Relaxed crystal structures

Ba2(NO3)(OH)3 (P-62m), relaxed in HSE06:
{"group": "P-62m", "cell": {"a": 6.978, "c": 3.812}, "sites": [["Ba", "2c", "1/3", "2/3", 0], ["N", "1a", 0, 0, 0], ["H", "3g", 0.3127, 0, 0.5], ["O", "3f", 0.8222, 0, 0], ["O", "3g", 0.4505, 0, 0.5]]}

BaCa(CO3)2 (R32), relaxed in HSE06:
{"group": "R32", "cell": {"a": 5.202, "c": 18.381}, "sites": [["Ba", "3a", 0, 0, 0], ["Ca", "3b", 0, 0, 0.5], ["C", "6c", 0, 0, 0.2467], ["O", "18f", 0.1978, -0.0777, 0.2477]]}

BaCa(CO3)2 (R3), relaxed in HSE06:
{"group": "R3", "cell": {"a": 5.203, "c": 18.14}, "sites": [["Ba", "3a", 0, 0, 0], ["Ca", "3a", 0, 0, 0.4936], ["C", "3a", 0, 0, 0.2336], ["C", "3a", 0, 0, 0.7418], ["O", "9b", 0.0746, 0.4351, 0.9005], ["O", "9b", 0.2108, 0.3838, 0.407]]}

BaS2O7 (P1), relaxed in HSE06:
{"group": "P1", "cell": {"a": 5.333, "b": 5.483, "c": 7.475, "alpha": 75.81, "beta": 66.09, "gamma": 90.83}, "sites": [["Ba", "1a", 0.55, 0.55, 0.035], ["S", "1a", 1.0249, 1.0573, 0.0026], ["S", "1a", 0.2869, 0.4631, 0.6408], ["O", "1a", 0.0971, 0.2304, 0.0965], ["O", "1a", 0.4965, -0.4411, 0.6894], ["O", "1a", 0.3829, 0.4514, 0.4341], ["O", "1a", 0.741, 1.0579, 0.0238], ["O", "1a", 0.0285, 0.5632, 0.7176], ["O", "1a", 1.0931, 0.8035, 0.0527], ["O", "1a", 1.2184, 0.1571, 0.7624]]}

BaSO4 (Imma), relaxed in HSE06:
{"group": "Imma", "cell": {"a": 5.56, "b": 8.849, "c": 7.758}, "sites": [["Ba", "4a", 0, 0, 0], ["S", "4e", 0, 0.25, 0.4387], ["O", "8h", 0, 0.1116, 0.333], ["O", "8i", 0.2179, 0.25, 0.5481]]}

BaS2O7 (C2), relaxed in HSE06:
{"group": "C2", "cell": {"a": 7.9, "b": 7.116, "c": 5.205, "beta": 85.33}, "sites": [["Ba", "2b", 0, 0.469, 0.5], ["S", "4c", 0.1414, -0.0327, 0.1553], ["O", "2a", 0, 0.0778, 0], ["O", "4c", 0.2891, 0.9436, 0.9767], ["O", "4c", 0.1723, 0.0993, 0.3588], ["O", "4c", 0.0631, 0.7952, 0.2441]]}
